Relaxed structures: amorphous SiO2/HfO2 with an oxide layer of 50% Mg and 50% Pm

Each slab has the added oxide between SiO2 below and HfO2 above. Learned potentials melted, quenched and relaxed it. DFT then relaxed only its middle, for up to 12 steps.

A slab (Hf24Mg4O106Pm4Si24), relaxed in r2SCAN:
162
Lattice="10.5 0 0 0 10.5 0 0 0 29" pbc="T T F"
O 8.34 2.939 5.343
O 9.342 5.638 5.582
O 2.795 9.296 5.773
O 4.373 0.968 5.931
O 0.444 3.66 5.941
O 0.24 7.899 5.907
Si 9.357 4.074 6.029
O 2.63 5.498 6.047
O 7.881 7.636 6.303
Si 9.432 7.019 6.45
O 5.598 9.187 6.353
O 2.979 3.093 6.548
O 5.832 3.13 6.471
Si 4.148 9.952 6.478
O 5.072 6.774 6.641
Si 1.552 8.604 6.646
Si 1.805 4.212 6.673
Si 4.413 2.364 6.779
Si 7.42 2.819 6.751
Si 6.339 7.835 6.917
Si 3.541 6.37 7.096
O 8.438 3.956 7.427
O 2.469 7.542 7.51
O 0.802 9.751 7.509
O 7.462 1.465 7.684
O 9.897 6.681 7.99
O 1.189 4.68 8.13
O 3.784 10.035 8.071
O 4.423 2.023 8.368
O 3.766 5.393 8.37
O 6.7 7.83 8.495
Si 0.62 0.262 8.749
O 9.77 1.144 8.735
O 1.883 1.278 8.749
Si 3.447 0.871 8.932
Si 0.252 5.694 8.991
Si 8.202 1.289 9.139
O 7.525 10.432 9.625
O 7.546 5.585 9.737
O 9.889 4.578 9.819
Si 3.804 6.119 9.933
Si 6.761 6.988 9.869
O 0.979 9.594 9.924
O 8.011 2.704 9.955
O 0.669 6.795 10.042
O 2.985 7.523 10.134
Si 8.391 4.29 10.33
O 5.292 6.588 10.355
O 3.789 0.572 10.488
Si 1.466 8.099 10.572
O 3.495 4.969 11.042
O 7.233 8.119 10.979
Si 7.45 9.736 11.076
O 8.899 10.031 11.689
O 6.233 0.01 11.827
Si 4.602 0.278 11.927
O 8.192 4.379 11.916
O 1.259 8.199 12.136
Pm 1.857 2.493 12.214
O 1.27 4.678 12.164
Si 2.747 5.159 12.524
O 0.765 0.528 12.557
O 4.047 9.443 12.624
O 4.231 1.637 12.711
Si 9.699 0.26 12.91
Mg 2.117 9.614 13.004
O 8.98 1.752 13.066
O 3.241 6.486 13.266
Si 7.658 4.911 13.366
O 3.13 3.856 13.559
O 6.086 4.618 13.582
O 7.845 6.496 13.575
Pm 5.512 7.469 13.66
Mg 4.949 3.068 13.93
O 0.543 2.953 14.161
O 9.385 9.907 14.205
Mg 8.828 8.024 14.301
Si 9.454 2.68 14.353
O 8.615 4.076 14.431
O 6.997 8.814 14.562
O 2.081 9.445 14.927
Pm 2.137 7.11 15.185
Pm 7.258 0.347 15.268
O 2.379 1.559 15.449
O 9.111 1.777 15.624
O 5.454 1.984 15.575
Hf 1.964 3.607 15.559
O 4.461 7.957 15.618
O 0.723 5.274 15.731
O 10.342 7.884 15.724
O 3.43 5.059 15.761
Si 2.019 0.104 15.998
O 0.703 10.477 17.012
O 0.641 3.218 17.188
Hf 9.873 5.015 17.179
O 3.171 10.34 17.233
O 5.742 10.285 17.167
O 8.433 10.242 17.252
Hf 4.715 1.707 17.372
O 3.156 3.193 17.39
O 2.954 7 17.436
Hf 9.772 8.727 17.352
Mg 9.778 1.667 17.493
O 8.595 3.525 17.459
Hf 4.251 5.129 17.533
O 8.775 6.816 17.476
Hf 4.599 8.515 17.515
O 5.646 3.719 17.829
O 5.657 6.565 17.789
O 0.725 8.536 18.75
O 0.61 5.298 18.752
O 6.015 1.55 18.915
Hf 1.794 3.171 18.911
Hf 7.31 3.245 18.911
Hf 7.33 6.971 18.914
Hf 7.14 10.344 18.856
Hf 1.89 10.404 18.946
Hf 1.848 6.886 19.04
O 6.041 8.635 19.036
O 0.693 1.512 19.124
O 3.218 1.548 19.346
O 3.204 5.109 19.342
O 8.546 8.635 19.349
O 8.478 1.562 19.353
O 8.083 5.126 19.446
O 3.244 8.663 19.381
O 2.046 3.358 21.041
O 7.298 3.358 21.032
O 2.048 6.857 21.043
O 7.299 6.857 21.032
O 2.046 10.36 21.043
O 7.297 10.359 21.032
O 4.572 3.353 21.237
O 9.825 3.355 21.232
O 4.573 6.853 21.235
O 9.826 6.855 21.23
O 4.572 10.354 21.237
O 9.824 10.353 21.233
Hf 3.459 1.604 21.529
Hf 8.712 1.604 21.517
Hf 3.459 5.103 21.528
Hf 8.711 5.104 21.517
Hf 3.461 8.603 21.527
Hf 8.712 8.603 21.516
Hf 0.794 3.353 22.625
Hf 6.049 3.353 22.619
Hf 0.794 6.853 22.624
Hf 6.048 6.852 22.618
Hf 0.795 10.353 22.625
Hf 6.048 10.352 22.619
O 2.089 1.607 23.001
O 4.902 1.603 23.05
O 7.342 1.606 22.989
O 10.148 1.604 23.045
O 2.089 5.104 23
O 4.901 5.103 23.05
O 7.341 5.106 22.987
O 10.147 5.105 23.046
O 2.089 8.606 22.998
O 4.901 8.602 23.05
O 7.341 8.605 22.986
O 10.147 8.602 23.047

A slab (Hf24Mg4O106Pm4Si24), relaxed in r2SCAN:
162
Lattice="10.5 0 0 0 10.5 0 0 0 28" pbc="T T F"
O 6.88 1.986 5.039
O 9.453 3.037 5.028
O 0.9 5.006 5.132
O 8.8 5.603 5.253
O 7.811 8.13 5.274
O 8.746 0.333 5.412
O 3.539 5.602 5.43
O 6.226 5.941 5.532
Si 8.409 1.913 5.615
Si 9.922 4.499 5.649
O 1.839 7.519 5.643
O 4.389 0.881 5.691
O 4.967 3.49 5.738
Si 2.026 5.938 5.896
Si 7.684 6.596 5.875
O 2.057 10.131 5.943
Si 5.539 1.998 5.962
Si 4.941 5.082 6.048
O 10.185 8.838 5.961
Si 8.664 9.329 6.022
Si 1.22 8.806 6.386
Si 3.386 0.126 6.733
O 8.416 2.32 7.186
O 10.035 4.465 7.277
O 3.985 9.291 7.418
O 5.978 1.661 7.508
O 1.813 5.718 7.497
O 7.998 6.759 7.49
O 8.048 9.364 7.542
O 4.933 5.23 7.652
O 3.024 1.074 7.976
O 1.264 8.725 8.007
O 1.68 3.224 8.075
Si 0.859 4.606 8.191
O 5.887 7.891 8.201
Si 7.259 2.281 8.301
Si 7.469 8.053 8.342
Si 4.512 8.521 8.72
Si 2.787 2.352 8.879
O 6.731 3.649 8.991
Si 5.241 4.346 8.977
O 4.103 3.23 9.087
O 10.029 10.226 9.347
O 7.845 1.371 9.462
Si 0.625 9.011 9.456
O 3.715 7.406 9.596
O 0.532 4.977 9.718
O 7.937 8.29 9.835
O 4.802 9.719 9.797
O 10.373 7.726 10.046
Si 9.169 0.756 10.175
O 2.436 1.7 10.32
O 5.145 5.305 10.267
O 1.758 9.58 10.473
O 10.022 2.074 10.553
Si 4 6.36 10.835
Si 8.963 7.455 10.869
O 8.11 6.117 11.001
O 5.598 1.393 11.175
O 2.596 5.673 11.188
Si 5.117 10.405 11.225
Si 2.264 0.401 11.26
Si 1.022 5.215 11.274
Mg 7.322 2.166 11.397
O 8.354 0.384 11.531
O 1.087 3.703 11.936
Si 0.205 2.368 12.037
O 0.118 6.216 12.112
O 6.177 9.447 12.051
O 3.625 10.435 12.069
O 4.774 6.774 12.201
O 8.813 8.478 12.167
O 1.103 0.93 12.302
O 6.851 3.772 12.314
Hf 6.72 5.71 12.421
Si 7.72 9.66 12.512
O 9.53 2.369 13.099
O 8.035 6.301 13.714
Mg 6.105 3.215 14.032
Mg 10.012 6.683 13.967
O 7.932 10.174 13.987
Pm 10.136 10.427 14.248
O 5.87 5.154 14.365
Pm 4.016 6.623 14.642
O 5.425 1.641 14.832
O 0.168 8.391 14.802
O 5.544 8.595 14.844
Pm 4.158 10.294 14.768
Mg 9.736 3.151 14.882
O 0.786 1.729 15.021
O 9.743 5.131 15.23
O 2.286 5.351 15.254
O 2.769 8.53 15.262
O 7.659 3.089 15.357
Hf 7.713 5.249 15.529
O 7.676 7.069 16.356
Hf 6.335 1.911 16.623
Hf 1.288 8.673 16.573
Hf 6.257 8.401 16.696
O 10.411 10.339 16.674
O 10.367 3.288 16.813
Hf 1.21 4.96 16.789
O 4.895 6.905 16.754
O 5.426 10.411 16.843
O 2.693 0.281 16.893
Hf 1.146 1.621 16.942
O 5.356 3.53 16.898
O 0.6 6.882 17.037
O 2.43 3.079 17.312
O 8.019 4.785 17.59
O 8.003 1.65 17.875
O 7.844 9.128 17.865
O 2.703 5.361 18.159
Pm 9.118 6.928 18.192
O 2.749 8.555 18.153
Hf 9.14 3.416 18.391
Hf 4.063 3.652 18.36
Hf 4.04 10.268 18.354
Hf 9.209 10.389 18.39
Hf 3.898 6.893 18.464
O 0.036 1.609 18.814
O 4.872 1.675 18.774
O 5.251 8.635 18.803
O 10.411 4.997 18.856
O 10.419 8.82 18.857
O 5.156 5.257 18.977
O 3.986 3.423 20.516
O 9.235 3.418 20.507
O 3.986 6.923 20.515
O 9.233 6.921 20.508
O 3.987 10.425 20.515
O 9.236 10.423 20.512
O 1.266 3.424 20.703
O 6.514 3.425 20.709
O 1.265 6.922 20.707
O 6.515 6.926 20.715
O 1.266 10.422 20.706
O 6.516 10.427 20.71
Hf 0.151 1.672 20.988
Hf 5.4 1.676 20.999
Hf 0.153 5.171 20.989
Hf 5.403 5.175 21
Hf 0.153 8.672 20.991
Hf 5.404 8.677 20.998
Hf 2.736 3.422 22.098
Hf 7.99 3.422 22.096
Hf 2.739 6.922 22.099
Hf 7.993 6.923 22.099
Hf 2.738 10.422 22.098
Hf 7.99 10.425 22.098
O 1.593 1.675 22.514
O 4.036 1.673 22.475
O 6.845 1.676 22.523
O 9.288 1.673 22.468
O 1.594 5.172 22.52
O 4.037 5.174 22.474
O 6.847 5.174 22.525
O 9.289 5.171 22.464
O 1.594 8.673 22.521
O 4.037 8.672 22.471
O 6.847 8.679 22.525
O 9.289 8.668 22.467

A slab (Hf24Mg4O106Pm4Si24), relaxed in r2SCAN:
162
Lattice="10.5 0 0 0 10.5 0 0 0 29" pbc="T T F"
O 8.882 0.385 5.09
O 0.942 1.291 5.184
O 3.593 0.827 5.318
O 0.524 9.231 5.313
O 6.196 0.616 5.403
O 0.556 6.672 5.545
Si 10.387 0.167 5.67
O 2.601 3.229 5.826
Si 7.65 1.052 5.936
Si 2.325 1.642 5.927
O 7.774 2.646 5.883
O 9.667 4.363 6.042
O 2.803 8.039 6.05
O 5.389 7.23 6.233
Si 1.197 8.036 6.166
Si 4.857 0.524 6.301
O 7.023 5.058 6.306
O 4.294 5.002 6.637
Si 0.125 5.529 6.611
Si 8.195 3.984 6.663
Si 5.708 5.776 6.894
Si 4.173 8.086 6.91
Si 2.924 4.26 7.041
O 4.696 9.592 7.003
O 10.269 0.291 7.281
O 1.544 5.079 7.271
O 7.701 0.554 7.488
O 2.305 1.253 7.53
O 4.858 1.587 7.559
O 9.619 6.216 7.705
O 0.794 8.129 7.763
O 8.791 8.791 8.185
Si 8.999 10.402 8.191
O 8.339 3.732 8.259
Si 3.509 1.893 8.437
O 3.242 3.494 8.446
O 3.883 7.493 8.404
Si 9.894 7.629 8.441
O 5.988 5.991 8.482
O 8.966 1.139 9.384
Si 8.142 2.583 9.447
Si 4.978 6.805 9.429
O 6.548 2.349 9.758
O 3.888 1.599 9.98
O 10.004 7.206 9.958
O 5.744 10.38 10.187
O 5.829 7.82 10.329
Si 5.435 1.424 10.501
O 4.408 5.733 10.478
O 8.703 3.338 10.796
O 10.407 9.89 10.84
O 1.087 1.913 10.934
Si 6.144 9.148 11.154
O 2.592 4.341 11.44
O 7.699 9.367 11.533
Si 0.264 0.663 11.637
Si 1.601 3.17 11.843
Si 3.847 5.278 11.899
Pm 9.586 8.002 11.873
O 5.478 1.719 12.111
Si 9.259 3.108 12.287
O 0.238 3.795 12.445
O 9.499 1.446 12.483
O 5.429 9.296 12.601
O 3.377 6.61 12.693
O 4.95 4.461 12.85
O 1.252 0.101 12.916
O 2.543 2.37 12.945
O 7.992 6.782 13.157
O 0.997 7.813 13.286
Pm 7.272 0.152 13.395
Mg 6.975 5.131 13.416
O 8.294 3.618 13.458
Si 2.277 0.989 13.772
Hf 4.715 2.581 13.819
Si 2.269 6.971 13.838
O 3.775 0.561 14.143
O 8.96 9.314 14.136
Mg 4.566 9.191 14.324
O 6.377 2.134 14.659
O 1.851 5.713 14.673
O 2.975 8.111 14.889
Hf 7.951 7.595 14.954
O 1.401 1.277 15.135
Pm 0.463 9.121 15.119
O 6.465 9.186 15.106
O 3.182 3.264 15.225
O 6.757 5.864 15.249
O 0.24 3.589 15.537
Si 1.663 2.826 15.721
O 9.781 7.233 15.665
Pm 8.491 2.613 15.821
Mg 0.379 5.604 15.898
O 8.142 0.518 16.871
O 4.431 6.196 16.913
O 5.501 0.899 17.126
O 7.835 4.223 17.119
Mg 3.306 4.561 17.127
Hf 3.15 7.713 17.058
Hf 6.44 9.669 17.149
Hf 6.324 5.656 17.173
O 7.406 7.62 17.18
O 4.635 8.911 17.171
O 1.567 9.088 17.185
O 1.956 2.836 17.301
O 1.771 5.952 17.325
O 5.167 3.883 17.476
O 9.583 2.43 18.135
O 9.703 5.852 18.276
Hf 5.048 2.204 18.398
O 9.63 9.305 18.358
Hf 8.818 0.631 18.811
Hf 8.787 4.139 18.916
Hf 8.714 7.557 18.858
O 3.222 1.18 19.061
O 2.766 7.728 19.12
Hf 1.115 9.252 19.12
O 7.009 2.34 19.231
Hf 1.403 2.431 19.163
O 2.854 4.263 19.193
Hf 1.206 5.842 19.222
O 7.209 5.88 19.201
O 7.159 9.604 19.16
O 0.406 0.672 19.439
O 0.276 4.082 19.688
O 0.21 7.577 19.742
O 4.763 2.527 20.496
O 4.751 6.029 20.456
O 4.738 9.488 20.475
O 8.26 0.726 20.876
O 8.184 4.168 20.892
O 8.167 7.726 20.86
Hf 3.761 0.705 21.016
Hf 3.766 4.317 21.018
O 2.284 6.003 21.047
Hf 3.772 7.755 20.984
O 2.25 9.545 20.968
O 2.287 2.472 21.054
Hf 6.684 2.493 21.283
Hf 6.683 5.996 21.283
Hf 6.684 9.494 21.286
O 5.794 0.744 21.908
O 10.269 2.484 21.939
O 5.795 4.244 21.901
O 10.268 5.989 21.942
O 5.793 7.744 21.91
O 10.268 9.488 21.951
Hf 9.207 4.242 22.643
Hf 9.206 0.742 22.655
Hf 9.206 7.742 22.651
O 2.846 0.74 22.829
O 2.848 4.244 22.827
O 2.85 7.742 22.839
Hf 1.52 2.489 22.876
Hf 1.521 5.99 22.878
Hf 1.521 9.488 22.881
O 7.992 2.492 23.002
O 7.99 5.986 22.998
O 7.989 9.488 23.008
O 0.48 0.742 23.725
O 0.481 4.237 23.715
O 0.479 7.736 23.723

A slab (Hf24Mg4O106Pm4Si24), relaxed in r2SCAN:
162
Lattice="10.5 0 0 0 10.5 0 0 0 29" pbc="T T F"
O 8.595 2.858 5.403
O 0.786 3.398 5.579
O 10.207 0.818 5.667
O 5.875 2.416 5.724
O 2.65 5.409 5.741
O 3.262 2.797 5.877
O 1.741 9.798 5.943
Si 10.053 2.413 6.005
O 3.583 8.041 5.951
O 4.184 0.282 6.163
Si 7.246 3.088 6.304
Si 2.167 3.931 6.282
Si 4.482 1.883 6.408
O 9.866 8.601 6.361
O 5.073 6.066 6.515
Si 3.209 9.513 6.538
Si 0.245 10.005 6.477
O 7.181 4.684 6.586
Si 3.532 6.531 6.555
O 7.477 7.368 6.553
Si 6.567 6.095 7.089
Si 8.673 8.107 7.385
O 10.048 2.59 7.615
O 7.49 2.323 7.713
O 2.063 4.099 7.916
O 4.572 2.184 7.997
O 2.935 6.519 8.075
O 3.147 9.309 8.141
O 0.291 10.341 8.067
O 8.343 9.506 8.18
Si 8.811 2.454 8.635
O 6.499 6.269 8.71
O 8.938 7.068 8.654
Si 2.335 5.307 8.987
Si 9.527 10.202 9.077
Si 4.315 1.477 9.445
O 9.03 1.152 9.554
O 8.692 3.739 9.583
Si 3.429 9.796 9.632
O 4.948 10.472 9.55
Si 7.642 6.935 9.675
O 2.766 0.889 9.782
O 6.102 4.171 9.934
O 3.482 4.669 9.93
O 1.154 5.815 9.937
O 10.069 9.363 10.343
O 7.21 8.315 10.367
Si 7.554 4.225 10.615
O 4.659 2.385 10.74
Si 4.71 4.065 10.763
O 7.917 5.83 10.864
O 2.882 9.014 10.874
Si 0.983 5.97 11.55
O 7.043 0.341 11.6
Mg 1.942 0.398 11.719
Si 7.185 9.283 11.719
O 10.283 7.065 11.783
Si 10.09 8.706 11.84
O 7.564 3.522 12.042
O 0.345 4.55 12.09
O 4.743 4.535 12.25
Mg 6.363 1.953 12.323
O 2.276 6.406 12.385
O 8.612 8.864 12.467
O 0.884 1.809 12.632
O 5.95 8.672 12.578
O 0.81 9.364 12.655
Mg 2.849 8.344 12.816
Si 0.604 3.285 13.188
O 3.272 10.441 13.16
Pm 8.619 5.437 13.29
Mg 3.267 4.985 13.359
O 5.073 2.065 13.841
O 9.703 3.445 14.032
O 1.84 3.776 14.094
Si 5.654 8.615 14.171
Si 4.13 0.794 14.262
O 4.301 7.724 14.252
Pm 0.93 0.126 14.761
O 7.002 5.178 14.817
O 5.301 10.154 14.805
O 7.042 8.189 14.892
O 9.272 0.659 15.125
O 3.93 4.688 15.134
O 9.452 6.431 15.055
O 2.951 1.327 15.248
O 1.623 7.978 15.3
Hf 5.671 3.641 15.466
O 7.2 2.319 15.629
Hf 9.168 2.668 15.863
Hf 2.493 3.363 16.177
Pm 7.453 10.391 16.227
O 0.653 2.349 16.332
Hf 7.517 6.547 16.346
Pm 3.753 6.8 16.283
Hf 0.416 6.918 16.343
O 1.778 5.396 16.642
O 4.424 2.722 16.783
O 9.14 4.476 16.923
O 1.172 10.322 16.943
O 5.746 5.082 16.995
O 5.886 7.752 17.001
O 9.035 7.912 17.005
O 8.984 1.416 17.635
O 3.518 8.703 17.691
O 6.214 1.175 17.966
Si 2.05 9.373 17.987
O 0.958 8.147 18.111
O 2.374 2.56 18.15
Hf 0.694 1.425 18.333
O 7.623 6.074 18.464
Hf 4.16 1.575 18.641
O 7.478 9.386 18.676
Hf 5.532 8.536 18.786
Hf 9.214 4.753 18.907
Hf 6.004 4.892 18.938
Hf 9.37 8.453 18.929
O 2.302 0.145 19
Hf 7.739 1.462 19.153
O 7.548 3.468 19.172
O 10.282 3.064 19.377
O 10.021 6.552 19.43
O 5.103 6.654 19.429
O 10.097 10.281 19.403
O 4.929 3.206 19.458
O 4.884 10.27 19.488
O 3.582 1.427 21.08
O 8.832 1.433 21.074
O 3.578 4.931 21.077
O 8.827 4.932 21.075
O 3.581 8.431 21.08
O 8.83 8.424 21.077
O 0.858 1.426 21.276
O 6.11 1.427 21.267
O 0.856 4.927 21.28
O 6.106 4.927 21.268
O 0.858 8.421 21.279
O 6.107 8.428 21.268
Hf 4.992 3.176 21.558
Hf 10.243 3.176 21.561
Hf 4.991 6.677 21.557
Hf 10.241 6.674 21.567
Hf 4.991 10.177 21.562
Hf 10.245 10.174 21.561
Hf 2.329 1.424 22.665
Hf 7.579 1.427 22.657
Hf 2.33 4.925 22.666
Hf 7.576 4.926 22.659
Hf 2.329 8.423 22.667
Hf 7.576 8.426 22.659
O 3.622 3.176 23.031
O 8.87 3.179 23.03
O 3.625 6.677 23.034
O 8.871 6.676 23.039
O 3.623 10.179 23.037
O 8.871 10.18 23.028
O 1.181 3.175 23.092
O 6.429 3.177 23.085
O 1.182 6.674 23.098
O 6.429 6.677 23.083
O 1.18 10.173 23.09
O 6.43 10.177 23.085

A slab (Hf24Mg4O106Pm4Si24), relaxed in r2SCAN:
162
Lattice="10.5 0 0 0 10.5 0 0 0 28" pbc="T T F"
O 2.804 2.815 5.025
O 8.186 3.61 5.006
O 4.209 0.537 5.236
O 5.684 2.677 5.172
O 0.268 4.088 5.346
O 9.304 6.249 5.263
O 7.726 0.898 5.39
O 0.856 7.983 5.447
Si 4.201 2.12 5.598
Si 7.235 2.443 5.681
Si 9.264 4.665 5.679
O 8.827 8.846 5.689
O 6.186 9.282 5.668
O 3.549 8.567 5.756
Si 1.425 3.113 5.917
Si 9.853 7.605 5.999
Si 4.667 9.713 6.057
Si 7.643 9.903 6.082
O 0.707 1.694 6.31
Si 2.077 8.446 6.431
O 1.689 9.894 7.036
O 4.124 2.274 7.204
O 8.797 4.752 7.234
O 7.365 2.613 7.303
O 1.978 3.761 7.302
Si 0.971 0.713 7.593
O 10.065 7.369 7.625
O 4.688 10.034 7.645
O 2.145 7.383 7.664
O 7.71 10.076 7.692
Si 2.926 2.761 8.171
Si 7.881 3.848 8.221
O 10.11 0.345 8.356
O 1.993 1.491 8.601
Si 0.854 7.152 8.628
Si 8.597 0.113 8.96
O 0.673 5.584 8.979
O 9.287 3.462 9.157
O 6.865 4.58 9.156
Si 4.72 9.389 9.192
O 3.289 3.585 9.523
O 5.964 8.338 9.617
O 3.408 8.542 9.694
O 7.788 1.304 9.784
Si 10.22 4.62 9.845
O 0.711 8.077 9.917
O 4.862 0.189 10.134
O 8.901 9.463 10.064
O 9.058 5.558 10.549
Si 7.543 4.934 10.633
O 2.802 6.038 10.582
O 0.942 3.952 10.787
Si 2.597 4.441 10.753
Si 10.397 9.225 10.772
O 0.726 0.07 10.871
Si 6.063 7.509 11.029
Si 3.121 7.598 11.031
O 6.37 5.918 11.072
Si 7.527 1.942 11.323
O 7.725 3.552 11.409
Si 5.008 0.562 11.72
O 5.871 1.974 11.691
O 4.617 7.57 11.741
Pm 1.54 1.722 11.988
O 7.216 7.995 12.043
O 3.126 3.795 12.13
O 2.285 8.164 12.246
O 9.911 8.713 12.208
O 8.398 1.119 12.344
O 3.571 0.801 12.41
Mg 8.018 9.763 12.542
O 5.807 10.021 12.626
Mg 4.846 3.302 13.162
O 8.109 6.043 13.497
Si 7.329 7.464 13.648
Pm 3.878 8.982 13.823
O 6.554 3.881 14.048
Hf 10.449 8.011 14.044
O 9.266 3.69 14.053
O 1.295 1.904 14.181
O 8.378 8.564 14.182
Si 8.012 4.618 14.338
O 5.893 7.512 14.34
O 1.357 9.356 14.41
O 1.079 6.394 14.537
O 4.135 3.415 14.983
Pm 1.789 4.094 15.051
Mg 9.277 2.321 15.45
Hf 1.589 0.514 15.569
O 3.607 0.036 15.666
O 7.773 5.058 15.903
O 3.539 7.907 15.9
Hf 5.859 3.692 16.082
O 10.216 8.008 16.065
Mg 5.444 7.28 16.213
Hf 1.661 7.25 16.345
O 10.294 0.78 16.419
O 0.023 3.534 16.494
O 7.638 2.347 16.565
O 2.521 5.411 16.691
O 5.166 5.429 16.733
O 2.111 1.774 17.145
O 8.219 9.607 17.118
O 5.539 8.904 17.344
O 1.666 9.272 17.271
Hf 3.736 9.58 17.403
O 5.198 2.371 17.547
Hf 10.034 9.374 17.735
Pm 8.864 5.658 17.904
Hf 0.168 2.371 18.091
O 0.781 6.592 18.098
O 6.917 6.967 18.192
Hf 7.214 2.179 18.497
Hf 3.433 2.281 18.515
O 6.817 4.185 18.494
Hf 7.161 9.048 18.603
Hf 2.262 5.453 18.694
Hf 5.538 5.672 18.676
O 1.616 3.57 18.836
O 3.894 6.99 18.904
O 9.194 7.929 18.929
O 3.813 0.383 18.967
O 6.636 0.412 19.042
O 9.789 0.583 18.962
O 9.305 3.597 18.964
O 4.062 4.17 19.093
O 2.714 2.171 20.671
O 7.964 2.179 20.674
O 2.719 5.677 20.67
O 7.967 5.675 20.676
O 2.717 9.182 20.675
O 7.968 9.175 20.675
O 5.242 2.174 20.868
O 10.492 2.176 20.871
O 5.245 5.677 20.872
O 10.495 5.674 20.865
O 5.247 9.176 20.866
O 10.494 9.175 20.873
Hf 4.128 0.424 21.159
Hf 9.38 0.425 21.159
Hf 4.132 3.925 21.154
Hf 9.379 3.925 21.159
Hf 4.133 7.427 21.156
Hf 9.381 7.424 21.159
Hf 1.466 2.174 22.258
Hf 6.713 2.174 22.259
Hf 1.467 5.674 22.254
Hf 6.717 5.675 22.262
Hf 1.466 9.175 22.26
Hf 6.716 9.175 22.259
O 2.759 0.427 22.634
O 8.008 0.428 22.63
O 2.761 3.924 22.624
O 8.01 3.927 22.634
O 2.761 7.427 22.626
O 8.011 7.425 22.632
O 0.318 0.426 22.686
O 5.567 0.424 22.685
O 0.32 3.928 22.684
O 5.568 3.925 22.683
O 0.32 7.422 22.685
O 5.569 7.429 22.687

A slab (Hf24Mg4O106Pm4Si24), relaxed in r2SCAN:
162
Lattice="10.5 0 0 0 10.5 0 0 0 29" pbc="T T F"
O 7.322 1.73 5.467
O 6.641 9.567 5.546
O 9.236 10.458 5.575
O 7.495 7.1 5.732
O 0.609 8.67 5.691
O 7.77 4.581 5.784
O 1.306 0.767 5.935
Si 7.697 0.242 6.019
O 10.034 6.24 5.998
O 4.83 7.526 6.134
O 2.22 6.694 6.192
Si 0.179 10.134 6.23
Si 6.352 8.117 6.278
O 3.028 2.708 6.405
Si 7.357 3.101 6.373
Si 8.454 5.959 6.375
O 4.219 4.967 6.495
Si 0.727 7.261 6.492
Si 3.73 6.478 6.759
O 5.844 3.1 6.99
Si 1.938 1.7 7.107
Si 4.263 3.494 7.161
O 8.655 2.882 7.302
O 7.672 0.173 7.653
O 0.671 2.4 7.908
O 6.643 8.289 7.861
O 0.143 10.117 7.86
O 8.443 6.073 8.008
O 0.541 7.594 8.093
O 2.887 0.908 8.194
O 3.634 6.554 8.356
Si 9.725 2.888 8.489
Si 7.491 9.409 8.662
O 3.903 3.24 8.754
Si 0.024 8.908 8.941
O 10.012 4.357 9.124
O 8.922 8.797 9.164
Si 3.723 1.72 9.31
O 5.198 1.114 9.407
Si 9.018 5.603 9.444
O 9.217 2.035 9.723
Si 3.628 6.436 9.972
O 1.023 9.222 10.145
O 6.765 9.746 10.06
O 10.096 6.534 10.255
O 7.719 5.298 10.39
O 2.256 5.627 10.482
O 3.398 7.969 10.501
O 5.03 5.879 10.617
Si 6.057 0.556 10.653
O 3.021 1.565 10.769
O 7.106 1.664 11.126
Si 8.733 1.739 11.229
Si 0.836 6.048 11.223
Si 2.088 8.614 11.177
O 9.438 0.273 11.421
Si 6.496 5.792 11.415
O 5.009 0.221 11.861
O 6.95 7.319 11.867
Si 3.446 0.644 12.047
O 1.302 7.46 12.003
O 2.556 9.759 12.205
O 9.128 2.72 12.442
O 0.174 5.295 12.461
O 6.554 4.926 12.764
O 9.194 8.496 12.804
Si 9.243 10.133 12.89
Mg 8.832 4.565 13.126
Si 7.822 7.67 13.191
O 7.869 0.23 13.43
O 3.115 1.306 13.434
Mg 0.055 7.001 13.684
O 10.444 0.075 13.866
O 8.528 6.407 13.942
Mg 9.592 1.919 14.263
O 6.877 8.354 14.322
O 1.32 7.915 14.832
Pm 3.372 3.047 14.851
Pm 1.89 10.034 14.886
O 9.574 3.986 14.973
O 1.07 2.262 15.107
O 1.691 4.822 15.107
Pm 6.639 0.036 15.274
Pm 6.12 6.403 15.315
Mg 2.636 6.557 15.438
Si 0.567 3.754 15.538
O 4.373 4.991 15.616
O 4.223 7.943 15.591
O 4.654 1.323 15.68
O 8.466 1.35 15.762
O 0.415 3.672 17.2
O 8.039 6.55 17.241
O 2.803 10.103 17.181
O 2.982 3.03 17.252
O 7.983 9.792 17.282
O 0.059 9.96 17.345
O 2.861 6.501 17.416
O 5.385 9.983 17.433
O 5.414 6.548 17.49
O 0.074 6.608 17.51
Hf 9.134 1.094 17.565
O 5.499 3.105 17.568
Hf 4.049 8.321 17.568
Hf 4.197 1.309 17.658
O 8.425 3.089 17.71
Hf 4.134 4.776 17.733
Hf 9.285 4.904 17.831
Hf 9.325 8.25 17.82
Hf 1.517 3.056 18.895
Hf 1.467 10.11 18.866
Hf 6.839 3.037 19.01
Hf 1.5 6.556 18.956
Hf 6.713 6.557 19.014
Hf 6.672 9.943 18.989
O 7.813 1.14 19.089
O 2.619 1.313 19.092
O 2.556 8.364 19.055
O 0.092 1.416 19.19
O 2.612 4.758 19.171
O 7.866 4.9 19.279
O 7.905 8.242 19.267
O 5.351 1.248 19.397
O 0.062 4.807 19.429
O 5.342 4.858 19.431
O 5.31 8.282 19.386
O 0.061 8.355 19.42
O 1.219 3.061 21.078
O 6.467 3.066 21.072
O 1.221 6.566 21.077
O 6.469 6.562 21.07
O 1.22 10.062 21.082
O 6.469 10.063 21.071
O 3.938 3.063 21.263
O 9.193 3.065 21.271
O 3.943 6.564 21.271
O 9.191 6.567 21.266
O 3.942 10.066 21.264
O 9.194 10.063 21.271
Hf 5.058 1.315 21.551
Hf 10.31 1.315 21.563
Hf 5.055 4.813 21.553
Hf 10.306 4.817 21.557
Hf 5.058 8.316 21.551
Hf 10.31 8.314 21.562
Hf 2.472 3.062 22.661
Hf 7.719 3.063 22.658
Hf 2.472 6.563 22.662
Hf 7.719 6.563 22.656
Hf 2.476 10.063 22.663
Hf 7.722 10.062 22.657
O 1.177 1.315 23.039
O 6.426 1.316 23.024
O 1.174 4.818 23.029
O 6.422 4.814 23.028
O 1.18 8.313 23.037
O 6.426 8.315 23.025
O 3.621 1.314 23.08
O 8.867 1.313 23.084
O 3.616 4.81 23.082
O 8.864 4.816 23.081
O 3.622 8.317 23.081
O 8.868 8.312 23.084
